Relaxed crystal structures

Li2MnSiO4 (I-42m), relaxed in r2SCAN:
{"group": "I-42m", "cell": {"a": 4.452, "c": 8.359}, "sites": [["Li", "4d", 0, 0.5, 0.25], ["Mn", "2b", 0, 0, 0.5], ["Si", "2a", 0, 0, 0], ["O", "8i", 0.2116, 0.2116, 0.1145]]}

Li2MoSiO5 (P4/nmm), no spin, relaxed in r2SCAN:
{"group": "P4/nmm", "origin": 2, "cell": {"a": 6.459, "c": 4.508}, "sites": [["Li", "4e", 0, 0, 0.5], ["Si", "2a", 0.75, 0.25, 0], ["Mo", "2c", 0.25, 0.25, 0.0532], ["O", "8i", 0.25, 0.5487, 0.2189], ["O", "2c", 0.25, 0.25, 0.6733]]}

Li2CdSiO4 (P-42m), relaxed in r2SCAN:
{"group": "P-42m", "cell": {"a": 4.553, "c": 4.317}, "sites": [["Li", "2f", 0.5, 0, 0.5], ["Cd", "1d", 0.5, 0.5, 0], ["Si", "1a", 0, 0, 0], ["O", "4n", 0.204, 0.204, 0.2302]]}
